Relaxed surfaces of ScSi (Cmcm)

Miller indices refer to the conventional cell with roughly a = 4.0 Å, b = 9.9 Å, c = 3.7 Å. A slab's termination, or an adsorbate's site, needn't be the most stable one. Unless it was free, the lattice is the bulk crystal's, which may come from another functional.

A (010) slab with NH2 added as an adsorbate (H2NSc8Si8), relaxed in RPBE with the first 8 atoms held:
19
Lattice="3.6939 4.0297 0 -3.6939 4.0297 0 0 0 22.6711" pbc="T T F"
Sc -2.77 4.03 6.327
Sc 0.923 4.03 6.327
Si -0.923 2.015 6.722
Si -0.923 6.045 6.722
Si 0.923 2.015 8.396
Si 0.923 6.045 8.396
Sc -0.923 4.03 8.97
Sc 2.77 4.03 8.97
Sc 0.921 2.014 11.199
Sc 0.921 6.044 11.209
Si -0.926 4.029 11.773
Si 2.768 4.029 11.773
Si 0.921 3.907 13.36
Si -2.773 4.15 13.359
Sc -1.145 2.014 14.048
Sc -0.707 6.043 14.048
N 0.921 6.043 15.665
H 0.921 5.22 16.276
H 0.921 6.866 16.277
